Relaxed point defects in Bi2SO6 (C2/c)

Each is one defect in a periodic cell, named by the atoms that it adds and removes. Nearby atoms may have rearranged, and its site needn't be the most stable one. Unless it was free, the lattice is the bulk crystal's, which may come from another functional.

One interstitial F atom (Bi20FO60S10, charge +1), loosely relaxed in r2SCAN:
91
Lattice="-7.113 6.3447 -0.0124 -4.7533 -6.3447 -7.8554 -2.3596 -8.4596 7.843" pbc="T T T"
O -5.126 -5.282 -7.043
O -8.724 -2.067 -6.815
O -6.547 -3.569 -6.152
S -5.358 -4.409 -5.871
O -11.275 -1.428 -5.606
O -9.207 -4.111 -4.863
O -9.175 0.147 -4.846
O -5.633 -5.27 -4.7
O -12.65 -3.136 -4.666
Bi -8.096 -6.354 -4.595
Bi -8.142 -2.143 -4.562
Bi -10.899 -4.152 -3.263
Bi -3.763 -2.009 -3.271
Bi -3.767 -6.293 -3.223
O -6.35 -7.379 -3.137
O -6.275 -3.123 -3.138
O -6.395 1.117 -3.127
O -9.862 -2.182 -2.971
O -9.755 -6.493 -2.885
O -9.785 2.005 -2.918
O -7.764 3.666 -2.289
O -7.816 -9.04 -2.211
O -7.739 -4.776 -2.229
O -7.736 -0.638 -2.215
S -6.519 -3.968 -1.957
S -6.555 -12.433 -1.948
S -6.633 -8.206 -1.945
S -6.584 0.239 -1.943
O -12.441 -6.839 -1.674
O -5.344 -4.813 -1.693
O -5.336 -0.505 -1.704
O -5.429 -9.004 -1.62
O -10.869 -9.073 -1.257
O -10.407 -4.216 -0.959
O -10.35 -0.059 -0.954
O -3.241 -2.163 -0.92
O -6.887 -11.57 -0.788
O -6.908 -7.3 -0.805
O -6.771 -3.111 -0.787
O -6.86 1.092 -0.774
Bi -9.18 -6.117 -0.737
Bi -9.312 -2.049 -0.665
Bi -9.322 -10.666 -0.642
Bi -2.209 -4.168 -0.615
Bi -2.168 0.048 -0.646
O -10.087 -8.263 -0.279
Bi -4.921 -2.095 0.645
Bi -5.012 -10.358 0.659
Bi -4.948 -6.295 0.673
Bi -4.956 2.084 0.693
Bi -12.159 -8.595 0.751
O -7.335 -5.236 0.837
O -7.487 -1.044 0.791
O -7.415 3.171 0.84
O -7.416 -9.436 0.855
O -3.924 -8.361 0.948
O -3.944 -4.129 0.943
F -11.012 -6.06 1.025
O -3.85 0.127 0.965
O -8.905 -3.636 1.694
O -1.797 -1.521 1.73
O -8.896 0.686 1.671
O -8.832 -7.728 1.83
S -7.666 -8.582 2.039
S -7.677 -4.387 1.998
S -7.73 -0.169 1.951
S -7.694 4.043 1.991
O -6.512 -12.07 2.241
O -6.507 0.605 2.25
O -6.44 -7.794 2.306
O -6.524 -3.503 2.28
O -4.498 -10.376 2.942
O -4.398 -6.237 2.939
O -4.391 -1.969 2.927
O -8.027 -1.015 3.131
O -7.904 -9.472 3.204
O -7.904 -5.249 3.175
Bi -3.385 -8.449 3.299
Bi -3.37 -4.253 3.295
Bi -10.476 -6.345 3.41
Bi -6.158 -2.051 4.392
Bi -6.109 -6.29 4.566
O -1.577 -5.215 4.728
O -8.614 -3.121 4.727
O -5.023 -4.368 4.832
O -5.058 -8.521 4.906
O -2.961 -6.96 5.614
S -8.897 -4.017 5.869
O -7.747 -4.894 6.129
O -5.553 -6.372 6.922
O -9.166 -3.192 7.068

One interstitial F atom (Bi20FO60S10, charge +3, atomic moments summing to 1.8 μB), loosely relaxed in r2SCAN:
91
Lattice="-7.113 6.3447 -0.0124 -4.7533 -6.3447 -7.8554 -2.3596 -8.4596 7.843" pbc="T T T"
O -5.112 -5.342 -7.017
O -8.748 -2.028 -6.842
O -6.528 -3.585 -6.203
S -5.35 -4.426 -5.869
O -11.321 -1.464 -5.543
O -9.197 -4.091 -4.868
O -9.23 0.14 -4.845
O -5.606 -9.515 -4.654
O -5.662 -5.249 -4.686
Bi -8.104 -6.326 -4.612
Bi -8.141 -2.11 -4.551
Bi -10.887 -4.12 -3.274
Bi -3.79 -2.016 -3.29
Bi -3.812 -6.265 -3.167
O -6.326 -7.357 -3.144
O -6.302 -3.108 -3.147
O -6.39 1.112 -3.139
O -9.839 -2.16 -2.96
O -9.792 -6.429 -2.926
O -9.793 2.011 -2.901
O -7.718 3.68 -2.299
O -7.757 -9.063 -2.231
O -7.733 -4.786 -2.25
O -7.756 -0.616 -2.213
S -6.569 -12.493 -1.981
S -6.604 -8.199 -1.959
S -6.526 -3.947 -1.964
S -6.584 0.243 -1.95
O -12.459 -6.878 -1.678
O -5.344 -4.772 -1.685
O -5.35 -0.527 -1.712
O -5.381 -8.965 -1.618
O -10.386 -8.903 -1.271
O -10.319 -4.186 -0.971
O -3.241 -2.16 -0.938
O -10.371 -0.029 -0.931
O -6.931 -11.635 -0.806
O -6.907 -7.293 -0.815
Bi -9.106 -5.992 -0.778
O -6.816 -3.102 -0.796
O -6.847 1.098 -0.778
Bi -9.291 -1.989 -0.659
Bi -9.188 -10.871 -0.638
Bi -2.222 -4.171 -0.614
Bi -2.187 -0.042 -0.65
O -10.391 -7.983 -0.336
Bi -4.923 -2.127 0.615
Bi -4.998 -10.347 0.684
Bi -4.972 -6.31 0.698
Bi -4.962 2.071 0.681
O -7.41 -9.463 0.825
O -7.407 -5.209 0.815
O -7.42 -1.036 0.809
O -7.424 3.171 0.843
Bi -12.338 -8.664 0.924
O -3.928 -8.346 0.974
F -10.905 -5.994 1.04
O -3.939 -4.144 0.955
O -3.874 0.102 0.955
O -8.914 -3.575 1.716
O -1.829 -1.529 1.723
O -8.904 0.614 1.724
O -8.886 -7.793 1.776
S -7.695 -8.607 2.007
S -7.727 -4.384 2.014
S -7.679 -0.161 1.961
S -7.749 4.01 2.001
O -6.498 -12.099 2.23
O -6.497 0.676 2.24
O -6.488 -7.792 2.284
O -6.53 -3.561 2.314
O -4.5 -10.37 2.943
O -4.456 -1.942 2.918
O -4.419 -6.246 2.964
O -7.924 -9.499 3.175
O -7.98 -5.279 3.154
O -7.898 -1.025 3.163
Bi -3.387 -8.449 3.309
Bi -3.37 -4.285 3.32
Bi -10.485 -6.325 3.419
Bi -6.143 -2.021 4.327
Bi -6.126 -6.338 4.567
O -1.59 -5.252 4.715
O -8.552 -3.112 4.738
O -5.084 -8.533 4.902
O -4.99 -4.436 4.923
O -2.976 -7.012 5.582
S -8.849 -4.015 5.869
O -7.698 -4.881 6.155
O -5.539 -6.44 6.917
O -9.14 -3.191 7.076

One interstitial F atom (Bi20FO60S10, atomic moments summing to 0.9 μB), loosely relaxed in r2SCAN:
91
Lattice="-7.113 6.3447 -0.0124 -4.7533 -6.3447 -7.8554 -2.3596 -8.4596 7.843" pbc="T T T"
O -5.175 -5.323 -7.103
O -8.614 -2.019 -6.911
O -6.533 -3.57 -6.195
S -5.399 -4.47 -5.916
O -11.224 -1.388 -5.67
O -9.099 -4.101 -4.89
O -9.131 0.081 -4.887
O -5.713 -5.321 -4.757
O -12.545 -3.121 -4.715
Bi -8.121 -6.437 -4.609
Bi -8.078 -2.152 -4.592
Bi -10.824 -4.174 -3.296
Bi -3.749 -2.13 -3.262
Bi -10.864 -0.023 -3.314
O -6.338 -7.392 -3.184
O -6.279 1.004 -3.179
O -6.297 -3.178 -3.131
O -9.75 -6.545 -2.952
O -9.788 -2.211 -2.973
O -9.76 1.946 -2.948
O -7.736 -9.111 -2.274
O -7.763 -4.836 -2.211
O -7.703 -0.622 -2.16
O -7.709 3.593 -2.246
S -6.499 -12.492 -1.999
S -6.542 -8.281 -2.017
S -6.488 0.186 -1.964
S -6.554 -4.029 -1.948
O -5.335 -9.093 -1.802
O -12.417 -6.953 -1.722
O -5.366 -4.861 -1.68
O -5.288 -0.643 -1.718
O -10.406 -0.147 -1.099
O -10.338 -8.573 -0.98
O -10.403 -4.428 -0.99
O -3.207 -2.291 -0.96
O -6.782 -11.644 -0.801
O -6.782 -7.439 -0.829
O -6.793 -3.152 -0.783
O -6.669 1.098 -0.817
Bi -9.274 -10.561 -0.676
Bi -9.276 -6.371 -0.717
Bi -2.146 0.013 -0.677
Bi -9.256 2.117 -0.666
Bi -9.342 -2.053 -0.598
Bi -12.029 -8.535 0.645
Bi -4.906 -6.39 0.635
Bi -12.054 -4.408 0.607
Bi -4.908 -2.186 0.642
Bi -4.855 2.048 0.678
O -7.315 -9.6 0.794
O -4.201 -8.748 0.799
O -7.391 -5.323 0.774
O -7.321 -0.999 0.789
O -7.307 3.208 0.765
O -3.88 -4.237 0.927
O -3.792 0.056 0.896
O -10.954 -6.306 0.959
F -9.913 -0.725 1.276
O -8.877 -3.644 1.648
O -8.864 -7.978 1.656
O -1.753 -1.563 1.675
O -8.383 0.961 1.788
S -7.674 -4.455 1.936
S -7.614 4.05 1.932
S -7.634 -8.729 1.956
S -7.455 -0.14 1.987
O -6.511 -12.192 2.217
O -6.496 -7.85 2.248
O -6.491 -3.618 2.215
O -6.105 0.438 2.28
O -4.452 -10.573 2.906
O -4.378 -2.108 2.945
O -4.486 -6.238 2.994
O -7.872 -9.601 3.13
O -7.931 -5.309 3.114
O -7.831 -0.992 3.137
Bi -3.419 -8.549 3.184
Bi -10.462 -6.421 3.28
Bi -3.35 -4.303 3.265
Bi -6.107 -6.325 4.562
O -8.716 -3.15 4.623
Bi -6.093 -2.116 4.558
O -8.602 1.092 4.704
O -5.047 -8.624 4.823
O -5.025 -4.356 4.879
O -2.937 -6.959 5.57
S -8.889 -4.004 5.821
O -7.66 -4.777 6.063
O -5.528 -6.436 6.871
O -9.124 -3.13 6.989

One interstitial F atom (Bi20FO60S10, charge +2, atomic moments summing to 0.9 μB), loosely relaxed in r2SCAN:
91
Lattice="-7.113 6.3447 -0.0124 -4.7533 -6.3447 -7.8554 -2.3596 -8.4596 7.843" pbc="T T T"
O -5.127 -5.301 -7.043
O -8.727 -2.034 -6.823
O -6.542 -3.56 -6.191
S -5.366 -4.413 -5.88
O -11.286 -1.421 -5.603
O -9.204 -4.089 -4.862
O -9.2 0.148 -4.839
O -5.674 -5.258 -4.708
O -12.648 -3.137 -4.66
Bi -8.107 -6.342 -4.612
Bi -8.141 -2.109 -4.569
Bi -10.901 -4.128 -3.277
Bi -3.779 -2.011 -3.288
Bi -3.785 -6.276 -3.202
O -6.364 -7.371 -3.147
O -6.3 -3.125 -3.141
O -6.389 1.114 -3.127
O -9.871 -2.157 -2.967
O -9.771 -6.503 -2.9
O -9.788 2.011 -2.906
O -7.73 3.685 -2.302
O -7.829 -9.038 -2.216
O -7.752 -4.784 -2.225
O -7.746 -0.623 -2.201
S -6.562 -12.45 -1.952
S -6.651 -8.198 -1.954
S -6.534 -3.961 -1.957
S -6.58 0.239 -1.94
O -5.357 -4.8 -1.687
O -5.341 -0.525 -1.709
O -5.441 -8.985 -1.622
O -12.449 -6.826 -1.625
O -10.813 -9 -1.23
O -10.352 -4.198 -0.962
O -3.231 -2.178 -0.937
O -10.365 -0.047 -0.945
O -6.942 -11.578 -0.802
O -6.926 -7.285 -0.813
Bi -9.171 -6.066 -0.771
O -6.795 -3.107 -0.787
O -6.834 1.091 -0.766
Bi -9.305 -2.018 -0.662
Bi -2.17 0.011 -0.654
Bi -9.257 -10.748 -0.647
Bi -2.205 -4.177 -0.62
O -10.105 -8.218 -0.299
Bi -4.917 -2.099 0.61
Bi -5.005 -10.363 0.672
Bi -4.96 -6.306 0.671
Bi -4.95 2.086 0.684
Bi -12.218 -8.597 0.806
O -7.406 -5.223 0.818
O -7.441 -1.049 0.812
O -7.41 3.169 0.843
O -7.41 -9.44 0.851
O -3.937 -4.14 0.947
O -3.923 -8.347 0.961
F -10.974 -6.047 1.043
O -3.856 0.123 0.951
O -8.92 -3.594 1.721
O -1.805 -1.531 1.73
O -8.883 0.629 1.729
O -8.863 -7.758 1.816
S -7.681 -8.588 2.034
S -7.717 -4.387 2.003
S -7.679 -0.179 1.975
S -7.7 4.038 1.992
O -6.514 -12.088 2.238
O -6.469 -7.779 2.304
O -6.529 -3.543 2.282
O -6.48 0.637 2.251
O -4.499 -10.36 2.943
O -4.399 -6.24 2.947
O -4.417 -1.976 2.911
O -7.915 -9.481 3.198
O -7.945 -5.266 3.164
O -7.916 -1.039 3.17
Bi -3.383 -8.44 3.307
Bi -3.348 -4.281 3.284
Bi -10.478 -6.348 3.416
Bi -6.106 -2.088 4.366
Bi -6.12 -6.317 4.553
O -1.571 -5.231 4.728
O -8.556 -3.112 4.742
O -5.028 -4.383 4.814
O -5.067 -8.532 4.902
O -2.958 -6.987 5.605
S -8.859 -4.013 5.875
O -7.717 -4.897 6.151
O -5.535 -6.406 6.908
O -9.151 -3.194 7.076

One interstitial Li atom (Bi20LiO60S10, charge +1), loosely relaxed in r2SCAN:
91
Lattice="-7.113 6.3447 -0.0124 -4.7533 -6.3447 -7.8554 -2.3596 -8.4596 7.843" pbc="T T T"
O -5.132 -5.298 -7.044
O -8.597 -2.13 -6.863
O -6.62 -3.688 -6.08
S -5.412 -4.481 -5.829
O -11.243 -1.514 -5.655
O -9.145 0.067 -4.898
O -9.181 -4.145 -4.847
O -5.616 -5.369 -4.68
O -12.647 -3.193 -4.707
Bi -8.142 -6.398 -4.543
Bi -8.068 -2.196 -4.531
Bi -10.837 -4.181 -3.271
Bi -3.74 -2.05 -3.307
Bi -10.831 0.024 -3.268
O -6.293 1.09 -3.168
O -6.335 -7.409 -3.141
O -6.227 -3.177 -3.14
O -9.783 -2.205 -2.954
O -9.812 2.021 -3.014
O -9.82 -6.463 -2.928
O -7.693 -0.624 -2.257
O -7.729 -9.123 -2.225
O -7.719 -4.822 -2.237
O -7.725 3.619 -2.236
S -6.544 -12.458 -2.036
S -6.507 -4.035 -1.964
S -6.509 0.226 -1.995
S -6.572 -8.245 -1.948
O -5.339 -9.013 -1.657
O -12.484 -6.938 -1.692
O -5.326 -4.873 -1.687
O -5.301 -0.579 -1.731
O -3.249 -2.206 -0.994
O -10.305 -0.059 -0.989
O -10.346 -8.616 -0.944
O -10.292 -4.225 -0.919
O -6.808 -11.6 -0.848
O -6.864 -7.378 -0.794
O -6.741 -3.157 -0.796
O -6.775 1.072 -0.813
Bi -9.259 -10.565 -0.724
Bi -2.161 -4.175 -0.704
Bi -9.181 -2.013 -0.696
Bi -2.231 0.008 -0.663
Bi -9.362 -6.299 -0.607
Li -13.015 -6.34 0.393
Bi -4.795 -10.248 0.648
Bi -4.923 -6.291 0.631
Bi -11.998 -8.766 0.699
Bi -4.94 -2.145 0.65
Bi -4.93 2.019 0.663
O -7.535 -9.546 0.751
O -7.463 -5.29 0.776
O -7.377 -1.064 0.803
O -7.447 3.133 0.784
O -3.8 -8.291 0.948
O -11.114 -6.162 0.917
O -3.885 -4.152 0.931
O -3.882 0.062 0.962
O -8.92 -7.815 1.67
O -8.886 -3.588 1.689
O -1.786 -1.543 1.718
O -8.875 0.584 1.688
S -7.739 -8.67 1.924
S -7.703 -4.427 1.955
S -7.666 -0.205 1.974
S -7.692 3.996 1.955
O -6.568 -12.107 2.224
O -6.511 -7.891 2.166
O -6.491 -3.628 2.225
O -6.484 0.633 2.256
O -4.382 -10.39 2.936
O -4.435 -6.22 2.917
O -4.436 -2.029 2.981
O -7.991 -9.523 3.107
O -7.965 -5.291 3.125
O -7.907 -1.072 3.149
Bi -10.511 -6.366 3.18
Bi -3.378 -4.25 3.238
Bi -3.324 -8.426 3.335
Bi -6.13 -6.312 4.562
Bi -6.105 -2.098 4.593
O -8.661 -3.141 4.707
O -8.618 1.087 4.653
O -5.044 -8.544 4.872
O -5.048 -4.348 4.86
O -2.988 -6.925 5.541
S -8.89 -4.02 5.875
O -7.68 -4.825 6.127
O -5.631 -6.487 6.861
O -9.132 -3.17 7.063

One interstitial Li atom (Bi20LiO60S10, charge -1), loosely relaxed in r2SCAN:
91
Lattice="-7.113 6.3447 -0.0124 -4.7533 -6.3447 -7.8554 -2.3596 -8.4596 7.843" pbc="T T T"
O -5.125 -5.303 -7.142
O -8.73 -2.101 -6.991
O -6.458 -3.421 -6.429
S -5.435 -4.398 -6.02
O -11.261 -1.364 -5.581
O -8.994 -4.332 -5.134
O -6.003 -5.191 -4.922
O -9.071 0.034 -4.894
O -12.594 -3.154 -4.679
Bi -8.063 -2.225 -4.71
Bi -8.078 -6.403 -4.628
Bi -3.836 -6.094 -3.488
Bi -10.828 -4.459 -3.343
O -9.654 -2.634 -3.327
Bi -3.749 -2.112 -3.279
O -6.392 1.016 -3.151
O -6.138 -7.355 -3.135
O -6.261 -3.136 -3.124
O -9.78 -6.505 -2.985
O -9.712 2.032 -2.849
O -7.678 -4.884 -2.276
O -7.804 -0.723 -2.306
O -7.703 3.713 -2.257
O -7.611 -8.999 -2.21
S -6.499 -4.054 -1.993
S -6.664 0.17 -1.973
S -6.509 -12.478 -1.946
S -6.406 -8.187 -1.948
O -5.283 -4.854 -1.757
O -5.22 -9.056 -1.68
O -12.437 -6.959 -1.662
O -5.445 -0.584 -1.652
Bi -9.861 -1.595 -1.362
O -10.459 -4.521 -1.08
O -3.33 -2.136 -0.977
O -10.366 -8.55 -0.946
O -6.785 -11.607 -0.777
O -6.63 -7.327 -0.782
O -6.727 -3.247 -0.774
O -7.016 1.024 -0.832
Bi -9.264 -10.537 -0.673
Bi -9.346 -6.386 -0.662
Bi -2.114 -0.035 -0.715
Bi -2.153 -4.104 -0.528
O -3.137 -6.01 -0.339
Li -8.154 -2.801 0.303
Bi -12.006 -4.223 0.58
Bi -4.873 2.02 0.59
Bi -12.039 -8.486 0.654
Bi -4.889 -2.041 0.661
O -7.305 -9.458 0.815
Bi -4.951 -6.239 0.84
O -7.65 -1.103 0.787
O -7.619 -5.319 0.858
O -3.733 -0.018 0.903
O -7.121 3.124 0.888
O -10.966 -6.264 0.962
O -4.095 -8.317 1.062
O -3.862 -3.944 1.101
O -1.712 -1.671 1.586
O -8.917 -7.939 1.703
O -8.971 -3.637 1.816
O -8.72 0.773 1.857
S -7.659 -8.651 1.999
S -7.67 -0.231 1.968
S -7.572 4.005 1.982
S -7.805 -4.524 2.081
O -6.332 0.4 2.112
O -6.553 -12.199 2.258
O -6.57 -7.727 2.341
O -6.592 -3.733 2.333
O -4.454 -10.476 2.97
O -4.355 -6.17 3.041
O -4.444 -2.071 2.986
O -7.875 -9.559 3.147
Bi -3.418 -8.496 3.193
O -8.078 -5.394 3.224
O -7.899 -1.074 3.165
Bi -10.472 -6.412 3.275
Bi -3.308 -4.146 3.307
Bi -6.048 -6.327 4.626
Bi -6.118 -2.121 4.559
O -8.523 -3.141 4.718
O -8.586 1.081 4.742
O -5.113 -8.542 4.845
O -5.024 -4.299 4.926
O -2.941 -6.95 5.612
S -8.821 -4.014 5.866
O -7.676 -4.908 6.126
O -5.467 -6.457 6.853
O -9.034 -3.17 7.064

One interstitial Li atom (Bi20LiO60S10, atomic moments summing to 0.8 μB), loosely relaxed in r2SCAN:
91
Lattice="-7.113 6.3447 -0.0124 -4.7533 -6.3447 -7.8554 -2.3596 -8.4596 7.843" pbc="T T T"
O -5.079 -5.31 -7.078
O -8.657 -2.033 -6.914
O -6.528 -3.617 -6.2
S -5.347 -4.439 -5.912
O -11.29 -1.442 -5.647
O -9.121 -4.146 -4.916
O -9.198 0.114 -4.913
O -5.611 -5.293 -4.733
O -12.692 -3.172 -4.743
Bi -8.113 -6.361 -4.569
Bi -8.122 -2.123 -4.599
Bi -10.885 -4.246 -3.369
Bi -3.792 -6.278 -3.309
Bi -3.739 -2.085 -3.27
O -6.304 -7.404 -3.155
O -9.857 -2.195 -3.183
O -6.25 1.051 -3.175
O -6.305 -3.139 -3.121
O -9.816 -6.451 -2.991
O -9.799 2.012 -2.999
O -7.713 -0.612 -2.269
O -7.68 3.63 -2.305
O -7.823 -8.999 -2.22
O -7.774 -4.765 -2.164
S -6.522 -12.489 -1.984
S -6.565 -8.257 -1.973
S -6.518 -4.023 -1.962
S -6.523 0.205 -1.992
O -5.441 -9.175 -1.759
O -5.356 -4.909 -1.791
O -12.446 -6.962 -1.71
O -5.315 -0.598 -1.694
O -10.376 -8.551 -0.972
O -10.46 -4.426 -0.99
O -3.141 -2.186 -0.988
O -3.252 -6.279 -0.942
Bi -9.73 -2.093 -0.855
O -6.795 -11.624 -0.814
O -6.731 -7.392 -0.791
O -6.779 1.097 -0.839
Bi -9.299 -10.521 -0.686
Bi -9.362 -6.336 -0.695
O -6.607 -3.198 -0.741
Bi -2.11 0.046 -0.686
Bi -9.243 2.092 -0.676
Bi -12.073 -8.499 0.632
Bi -4.712 -2.059 0.611
Bi -4.882 2.111 0.637
Bi -5 -10.672 0.659
Bi -4.958 -6.322 0.677
Li -7.603 -2.672 0.705
O -7.431 -9.523 0.782
O -7.514 -5.419 0.849
O -7.19 -0.938 0.824
O -7.369 3.157 0.78
O -11.034 -6.282 0.948
O -3.994 -8.333 1.029
O -3.802 -4.115 0.983
O -3.802 0.107 0.953
O -1.794 -1.547 1.642
O -8.937 -7.924 1.715
O -8.935 -3.735 1.741
O -8.825 0.609 1.667
S -7.685 4.024 1.929
S -7.694 -8.677 1.969
S -7.745 -4.577 2.033
S -7.609 -0.15 1.992
O -6.506 -12.09 2.213
O -6.539 -7.804 2.229
O -6.581 -3.677 2.197
O -6.477 0.731 2.348
O -4.446 -10.472 2.962
O -4.411 -6.22 2.964
O -4.386 -2.019 2.967
O -7.884 -9.563 3.136
O -7.887 -1.079 3.107
Bi -3.404 -8.485 3.243
O -7.951 -5.386 3.224
Bi -10.495 -6.402 3.256
Bi -3.353 -4.241 3.263
Bi -6.087 -6.334 4.614
Bi -6.094 -2.11 4.565
O -8.546 -3.16 4.689
O -8.626 1.053 4.68
O -5.055 -8.55 4.854
O -5.061 -4.325 4.882
O -2.966 -6.963 5.597
S -8.848 -4.025 5.846
O -7.667 -4.853 6.165
O -5.542 -6.428 6.886
O -9.137 -3.16 7.015

One interstitial N atom (Bi20NO60S10, charge -3), loosely relaxed in r2SCAN:
91
Lattice="-7.113 6.3447 -0.0124 -4.7533 -6.3447 -7.8554 -2.3596 -8.4596 7.843" pbc="T T T"
O -5.183 -5.328 -7.066
O -8.675 -1.923 -6.867
O -6.512 -3.532 -6.199
S -5.366 -4.415 -5.914
O -11.305 -1.559 -5.605
O -8.995 -4.107 -4.868
O -9.179 0.151 -4.948
O -5.739 -9.515 -4.712
O -5.663 -5.233 -4.721
Bi -8.079 -6.274 -4.588
Bi -8.112 -2.089 -4.541
Bi -3.689 -2.137 -3.283
Bi -10.833 0.01 -3.276
O -6.333 -3.063 -3.159
O -6.223 -7.376 -3.115
O -9.682 -6.423 -3.052
O -5.917 1.126 -3.052
O -9.778 1.992 -2.992
Bi -10.848 -4.281 -2.944
O -9.697 -2.005 -2.938
O -7.6 -4.896 -2.284
O -7.585 -0.407 -2.341
O -7.745 -8.992 -2.214
O -7.658 3.425 -2.194
S -6.513 -3.956 -1.994
S -6.518 -8.225 -1.948
S -6.34 0.262 -1.94
O -5.36 -9.129 -1.712
O -5.249 -4.648 -1.716
O -5.262 -0.692 -1.621
O -11.481 -5.785 -1.337
O -3.322 -6.35 -1.014
O -3.13 -2.228 -0.987
O -10.411 -8.531 -0.935
N -9.971 -3.933 -0.868
O -6.955 -11.649 -0.831
O -6.688 -7.379 -0.767
O -6.844 -3.122 -0.819
Bi -9.373 -6.163 -0.69
Bi -2.246 0.04 -0.661
O -6.619 1.089 -0.749
Bi -9.278 2.114 -0.688
Bi -9.357 -10.501 -0.616
Bi -9.151 -1.942 -0.598
Bi -11.909 -4.375 0.296
Bi -12.042 -8.403 0.658
Bi -4.889 -6.346 0.684
Bi -4.868 -2.129 0.677
O -7.502 -9.508 0.751
O -7.416 -5.237 0.824
Bi -4.947 2.155 0.751
O -7.501 3.111 0.813
O -7.084 -1.043 0.914
O -3.768 -8.217 1.034
O -3.779 -4.147 0.971
O -3.95 0.084 0.964
O -10.913 -6.231 1.118
O -1.804 -1.477 1.641
O -8.782 0.512 1.588
O -8.85 -7.832 1.787
O -8.81 -3.575 1.837
S -7.655 -8.671 1.954
S -7.613 -4.415 2.02
S -7.56 -0.184 2.017
S -7.767 4.001 1.965
O -6.484 -12.133 2.17
O -6.437 -7.871 2.177
O -6.412 -3.589 2.261
O -6.48 0.742 2.384
O -4.42 -6.151 2.929
O -4.436 -1.976 2.954
O -7.841 -9.546 3.131
O -11.417 -4.187 3.094
O -7.8 -5.305 3.184
Bi -10.473 -2.206 3.226
O -7.884 -1.055 3.164
Bi -10.431 -6.35 3.297
Bi -3.389 -4.187 3.281
Bi -5.99 -6.277 4.618
Bi -6.078 -2.039 4.616
O -1.731 -5.344 4.673
O -8.706 -3.283 4.703
O -5.11 -8.596 4.868
O -5.107 -4.18 4.9
O -3.556 -6.621 5.557
S -2.153 -6.172 5.826
S -8.917 -4.089 5.916
O -8.48 -1.021 5.97
O -7.661 -4.785 6.247
O -5.698 -6.418 7.016
O -9.29 -3.242 7.059

One interstitial N atom (Bi20NO60S10, charge -1), loosely relaxed in r2SCAN:
91
Lattice="-7.113 6.3447 -0.0124 -4.7533 -6.3447 -7.8554 -2.3596 -8.4596 7.843" pbc="T T T"
O -5.252 -5.268 -7.131
O -8.666 -2.007 -6.895
O -6.556 -3.438 -6.267
S -5.504 -4.403 -5.966
O -11.3 -1.368 -5.626
O -10.411 1.648 -5.294
O -9.202 -4.157 -4.941
O -5.857 -5.248 -4.816
O -8.95 -0.095 -4.813
O -12.672 -3.128 -4.74
Bi -8.178 -6.363 -4.618
Bi -8.099 -2.155 -4.558
Bi -10.818 0.113 -3.403
Bi -10.879 -4.173 -3.289
Bi -3.777 -2.082 -3.339
O -6.273 -7.346 -3.176
O -6.142 -3.12 -3.113
O -6.302 1.096 -3.148
O -9.86 -6.428 -3.011
O -9.83 -2.196 -3.021
O -9.746 2.024 -2.857
O -7.727 -9.016 -2.264
O -7.695 -4.763 -2.311
O -7.694 -0.632 -2.234
O -7.741 3.702 -2.204
S -6.554 -12.453 -2.01
S -6.51 -8.218 -2.011
S -6.48 -4 -1.976
S -6.528 0.23 -1.976
O -5.327 -9.063 -1.762
O -12.456 -6.902 -1.743
O -5.324 -4.866 -1.688
O -5.308 -0.557 -1.704
O -10.376 -8.531 -1.001
O -10.333 -4.308 -1.048
O -3.284 -2.212 -0.961
O -10.339 -0.062 -0.986
O -6.824 -11.596 -0.835
O -6.728 -7.371 -0.819
O -6.753 -3.156 -0.793
O -6.802 1.089 -0.803
Bi -9.334 -10.5 -0.707
Bi -9.298 -6.275 -0.721
Bi -2.185 -4.179 -0.65
Bi -9.339 -2.061 -0.701
Bi -2.24 0.026 -0.718
Bi -4.926 -6.342 0.596
Bi -4.951 -2.133 0.624
Bi -4.931 2.112 0.635
Bi -4.986 -10.644 0.657
Bi -12.062 -8.454 0.698
O -7.43 -9.515 0.757
O -10.91 -6.206 0.849
O -7.482 -5.285 0.752
O -7.523 -1.062 0.751
O -7.335 3.215 0.789
O -3.889 -8.32 0.936
O -3.932 -4.113 0.948
O -3.858 0.121 0.931
O -8.89 -7.836 1.633
O -8.927 -3.595 1.643
O -1.805 -1.532 1.636
O -8.914 0.651 1.687
S -7.693 -8.639 1.919
S -7.742 -4.426 1.928
S -7.731 -0.195 1.928
S -7.684 4.071 1.938
N -6.519 -12.048 2.236
O -6.503 -7.814 2.189
O -6.543 -3.616 2.211
O -6.514 0.596 2.172
O -4.417 -10.451 2.916
O -4.427 -6.213 2.949
O -4.459 -2.021 2.939
O -7.941 -9.491 3.106
O -8.013 -5.288 3.095
O -7.973 -1.052 3.108
Bi -3.385 -8.449 3.22
Bi -10.542 -6.372 3.206
Bi -3.4 -4.229 3.246
Bi -6.118 -6.303 4.549
Bi -6.15 -2.059 4.566
O -1.558 -5.239 4.675
O -8.639 -3.12 4.691
O -5.1 -8.513 4.795
O -5.071 -4.305 4.855
O -2.977 -6.949 5.567
S -8.881 -3.966 5.878
O -7.696 -4.81 6.13
O -5.6 -6.431 6.832
O -9.09 -3.09 7.05
